Relaxed crystal structures

GdAlSi2 (P-3m1), relaxed in r2SCAN:
{"group": "P-3m1", "cell": {"a": 4.117, "c": 10.839}, "sites": [["Gd", "2c", 0, 0, 0.1787], ["Al", "2d", "1/3", "2/3", 0.4148], ["Si", "2d", "1/3", "2/3", 0.0071], ["Si", "2d", "1/3", "2/3", 0.6501]]}

GdPd3Si2 (Imma), relaxed in r2SCAN:
{"group": "Imma", "cell": {"a": 7.166, "b": 9.88, "c": 5.662}, "sites": [["Gd", "4e", 0, 0.25, 0.7269], ["Pd", "4c", 0.25, 0.25, 0.25], ["Pd", "8f", 0.3003, 0, 0], ["Si", "8h", 0, 0.0778, 0.1784]]}

GdPd2Cd (Fm-3m), relaxed in r2SCAN:
{"group": "Fm-3m", "cell": {"a": 6.774}, "sites": [["Gd", "4a", 0, 0, 0], ["Cd", "4b", 0.5, 0.5, 0.5], ["Pd", "8c", 0.25, 0.25, 0.25]]}

GdPd5Cd4 (P4/m), relaxed in r2SCAN:
{"group": "P4/m", "cell": {"a": 6.92, "c": 3.719}, "sites": [["Gd", "1a", 0, 0, 0], ["Cd", "4j", 0.4026, 0.207, 0], ["Pd", "4k", 0.0987, 0.3092, 0.5], ["Pd", "1d", 0.5, 0.5, 0.5]]}

GdPd5In4 (P4/m), relaxed in r2SCAN:
{"group": "P4/m", "cell": {"a": 7.396, "c": 3.343}, "sites": [["Gd", "1a", 0, 0, 0], ["In", "4j", 0.3898, 0.2072, 0], ["Pd", "4k", 0.0971, 0.316, 0.5], ["Pd", "1d", 0.5, 0.5, 0.5]]}

GdMg4Pd5 (P4/m), relaxed in r2SCAN:
{"group": "P4/m", "cell": {"a": 7.196, "c": 3.3}, "sites": [["Gd", "1a", 0, 0, 0], ["Mg", "4j", 0.3996, 0.2099, 0], ["Pd", "4k", 0.0999, 0.3181, 0.5], ["Pd", "1d", 0.5, 0.5, 0.5]]}

GdPd4AgCd4 (P4/m), relaxed in r2SCAN:
{"group": "P4/m", "cell": {"a": 7.114, "c": 3.595}, "sites": [["Gd", "1a", 0, 0, 0], ["Cd", "4j", 0.3972, 0.1987, 0], ["Pd", "4k", 0.1026, 0.3103, 0.5], ["Ag", "1d", 0.5, 0.5, 0.5]]}

GdMg4Pd2Ag3 (I4/m), relaxed in r2SCAN:
{"group": "I4/m", "cell": {"a": 10.479, "c": 6.73}, "sites": [["Gd", "4d", 0, 0.5, 0.25], ["Mg", "16i", 0.2023, 0.0979, 0.2346], ["Pd", "8h", 0.2997, 0.89, 0], ["Ag", "8h", 0.275, 0.8968, 0.5], ["Ag", "2a", 0, 0, 0], ["Ag", "2b", 0, 0, 0.5]]}

GdMg4Pd4Ag (P4/m), relaxed in r2SCAN:
{"group": "P4/m", "cell": {"a": 7.287, "c": 3.298}, "sites": [["Gd", "1a", 0, 0, 0], ["Mg", "4j", 0.3985, 0.1962, 0], ["Pd", "4k", 0.106, 0.3148, 0.5], ["Ag", "1d", 0.5, 0.5, 0.5]]}

GdMg4Pd3Ag2 (P2/m), relaxed in r2SCAN:
{"group": "P2/m", "cell": {"a": 9.363, "b": 3.283, "c": 11.911, "beta": 101.06}, "sites": [["Gd", "2m", 0.154, 0, 0.103], ["Mg", "2m", 0.4467, 0, 0.2978], ["Mg", "2m", 0.7495, 0, 0.5013], ["Mg", "2m", 0.0443, 0, 0.6987], ["Mg", "2m", 0.3565, 0, 0.9042], ["Pd", "2n", 0.1152, 0.5, 0.8888], ["Pd", "2n", 0.4121, 0.5, 0.1007], ["Pd", "2n", 0.2042, 0.5, 0.3112], ["Ag", "2n", 0.6996, 0.5, 0.2988], ["Ag", "1f", 0, 0.5, 0.5], ["Ag", "1h", 0.5, 0.5, 0.5]]}
